Relaxed surfaces of Ti2Nb2C3 (C2/m)

Miller indices refer to the conventional cell with roughly a = 10.2 Å, b = 3.1 Å, c = 5.4 Å, beta = 99.5°. A slab's termination, or an adsorbate's site, needn't be the most stable one. Unless it was free, the lattice is the bulk crystal's, which may come from another functional.

A (31-1) slab (15 C, 10 Nb and 10 Ti atoms), relaxed in r2SCAN:
35
Lattice="6.2208 0 0 3.076 6.1939 0 0 0 23.6551" pbc="T T F"
C 6.232 0.029 7.349
C 3.107 3.113 7.412
C 6.236 3.137 7.365
Nb 4.556 4.596 7.535
Ti 1.502 1.642 7.568
Nb 4.775 1.619 7.63
Ti 7.847 4.624 7.584
C 1.569 1.585 9.641
Nb 6.219 3.122 9.615
C 4.631 4.683 9.647
Nb 3.086 0.003 9.686
Ti 3.041 3.171 9.703
C 7.788 4.673 9.658
Ti 3.158 6.185 9.653
C 0.046 0.046 11.816
C 3.121 0.064 11.84
Ti 1.635 1.554 11.811
C 3.121 3.152 11.828
Nb 7.81 4.724 11.784
Ti 4.608 4.751 11.844
Nb 4.653 1.58 11.872
Nb 0.081 0.107 13.969
Ti 3.084 0.119 14.002
C 1.612 1.621 14.008
C 4.676 1.632 13.997
Ti 3.202 3.134 13.952
Nb 6.245 3.182 14.04
C 4.674 4.72 14.014
Nb 7.689 4.686 16.025
Nb 1.686 1.708 16.12
Ti 4.616 1.681 16.071
Ti 4.741 4.662 16.087
C 3.135 3.191 16.243
C 3.155 0.081 16.306
C 6.227 3.168 16.29

A (001) slab (9 C, 6 Nb and 6 Ti atoms), relaxed in r2SCAN:
21
Lattice="3.1159 0 0 -1.5579 5.0972 0 0 0 29.2851" pbc="T T F"
Nb 1.558 4.137 7.525
C 0 2.814 7.962
Ti 1.558 1.437 8.745
C 0 0.029 9.304
Ti 0 3.739 9.994
C 1.558 2.346 10.64
Nb 0 1.027 11.27
Nb 1.558 3.196 12.7
C 0 1.872 13.335
Ti 1.558 0.493 14.056
C 1.558 4.2 14.643
Ti 0 2.81 15.229
C 1.558 1.431 15.951
Nb 0 0.107 16.585
Nb 1.558 2.276 18.015
C 0 0.957 18.646
Ti 0 4.662 19.291
C 1.558 3.274 19.981
Ti 0 1.866 20.54
C 1.558 0.489 21.323
Nb 1.558 4.263 21.76

A (101) slab (15 C, 10 Nb and 10 Ti atoms), relaxed in r2SCAN:
35
Lattice="3.1159 0 0 0 12.2966 0 0 0 23.7222" pbc="T T F"
C 1.558 7.703 7.348
C 1.558 1.615 7.419
C 1.558 10.797 7.408
Nb 0 6.336 7.545
Nb 0 3.005 7.555
Ti 0 9.319 7.557
Ti 0 12.248 7.571
Ti 1.558 1.563 9.622
C 0 3.093 9.618
C 0 0.02 9.661
Ti 1.558 4.611 9.743
C 0 6.18 9.652
Nb 1.558 7.679 9.692
Nb 1.558 10.844 9.691
Nb 0 3.161 11.835
C 1.558 4.635 11.835
Ti 0 6.19 11.764
C 1.558 7.699 11.861
C 1.558 10.763 11.888
Nb 0 12.237 11.887
Ti 0 9.208 11.958
Nb 1.558 4.553 14.031
Nb 1.558 7.719 14.031
Ti 1.558 10.787 13.98
C 0 0.008 14.105
Ti 1.558 1.539 14.1
C 0 3.081 14.061
C 0 9.218 14.07
Nb 0 0.097 16.168
Ti 0 3.149 16.151
Ti 0 6.079 16.165
Nb 0 9.062 16.177
C 1.558 1.486 16.303
C 1.558 4.6 16.315
C 1.558 7.695 16.374

A (201) slab (12 C, 8 Nb and 8 Ti atoms), relaxed in r2SCAN:
28
Lattice="3.1159 0 0 -1.5579 8.0073 0 0 0 27.4283" pbc="T T F"
Nb 1.558 4.134 7.532
C 0 5.485 7.718
Ti 1.558 6.956 8.352
C 1.558 0.386 8.585
Ti 0 1.756 9.098
C 1.558 3.335 9.458
Nb 0 4.768 9.938
Nb 0 7.842 10.803
C 0 1.251 11.155
Ti 1.558 2.768 11.505
C 0 4.19 12.016
Ti 1.558 5.631 12.516
C 0 7.147 12.885
Nb 0 0.555 13.297
Nb 0 3.636 14.132
C 1.558 5.052 14.543
Ti 0 6.568 14.912
C 0 0.001 15.413
Ti 1.558 1.423 15.923
C 0 2.94 16.273
Nb 1.558 4.356 16.625
Nb 1.558 7.431 17.49
C 1.558 0.856 17.97
Ti 0 2.435 18.33
C 1.558 3.805 18.843
Ti 0 5.243 19.077
C 1.558 6.714 19.71
Nb 1.558 0.058 19.896
